Relaxed crystal structures

BaNiO3 (P63cm), relaxed in r2SCAN:
{"group": "P6_3cm", "cell": {"a": 9.786, "c": 4.793}, "sites": [["Ba", "6c", 0.3336, 0, 0.75], ["Ni", "2a", 0, 0, 0.0448], ["Ni", "4b", "1/3", "2/3", 0.971], ["O", "6c", 0.1464, 0, 0.2957], ["O", "12d", 0.4799, 0.6667, 0.2204]]}

BaMnO3 (P63cm), relaxed in r2SCAN:
{"group": "P6_3cm", "cell": {"a": 9.898, "c": 4.818}, "sites": [["Ba", "6c", 0.3336, 0, 0.75], ["Mn", "2a", 0, 0, 0.0442], ["Mn", "4b", "1/3", "2/3", 0.9719], ["O", "6c", 0.1481, 0, 0.2958], ["O", "12d", 0.4815, 0.6668, 0.2208]]}

BaNiO3 (Pnma), relaxed in r2SCAN:
{"group": "Pnma", "cell": {"a": 4.792, "b": 5.653, "c": 9.78}, "sites": [["Ba", "4c", 0.7481, 0.25, 0.5835], ["Ni", "4c", 0.0345, 0.25, 0.25], ["O", "4c", 0.2854, 0.25, 0.3966], ["O", "8d", 0.285, 0.4696, 0.1767]]}

BaGeO3 (P63cm), relaxed in r2SCAN:
{"group": "P6_3cm", "cell": {"a": 9.991, "c": 4.952}, "sites": [["Ba", "6c", 0.3341, 0, 0.75], ["Ge", "2a", 0, 0, 0.0859], ["Ge", "4b", "1/3", "2/3", 0.9302], ["O", "6c", 0.1459, 0, 0.3376], ["O", "12d", 0.4795, 0.6671, 0.1787]]}
